Relaxed structures from a DFT study of a stack of MoS2, WS2 and MoS2 (bottom to top) in AbA BcB AbA stacking; sites lettered from the bottom, anions in capitals, strained to a common lattice

They can include metastable forms, forms that only their symmetry keeps from distorting, and reference structures, such as a clean host or a free molecule. Many lattices were held, and may come from another functional.

A free-standing sheet (2 Mo, 6 S and 1 W atoms), relaxed in r2SCAN+rVV10:
9
Lattice="2.747 -1.586 0 2.747 1.586 0 0 0 30" pbc="T T F"
S 0 0 7.199
Mo 1.831 0 8.757
S 0 0 10.315
S 1.831 0 13.435
W 3.663 0 15
S 1.831 0 16.565
S 0 0 19.685
Mo 1.831 0 21.243
S 0 0 22.801

A free-standing sheet (2 Mo, 6 S and 1 W atoms), relaxed in rev-vdW-DF2:
9
Lattice="2.7415 -1.5828 0 2.7415 1.5828 0 0 0 30" pbc="T T F"
S 0 0 7.24
Mo 1.828 0 8.809
S 0 0 10.381
S 1.828 0 13.419
W 3.655 0 15
S 1.828 0 16.581
S 0 0 19.619
Mo 1.828 0 21.191
S 0 0 22.76

A free-standing sheet (2 Mo, 6 S and 1 W atoms), relaxed in optB86b-vdW:
9
Lattice="2.7398 -1.5818 0 2.7398 1.5818 0 0 0 30" pbc="T T F"
S 0 0 7.22
Mo 1.827 0 8.791
S 0 0 10.363
S 1.827 0 13.419
W 3.653 0 15
S 1.827 0 16.581
S 0 0 19.637
Mo 1.827 0 21.209
S 0 0 22.78

A free-standing sheet (2 Mo, 6 S and 1 W atoms), relaxed in LDA:
9
Lattice="2.7055 -1.562 0 2.7055 1.562 0 0 0 30" pbc="T T F"
S 0 0 7.397
Mo 1.804 0 8.952
S 0 0 10.51
S 1.804 0 13.431
W 3.607 0 15
S 1.804 0 16.569
S 0 0 19.49
Mo 1.804 0 21.048
S 0 0 22.603
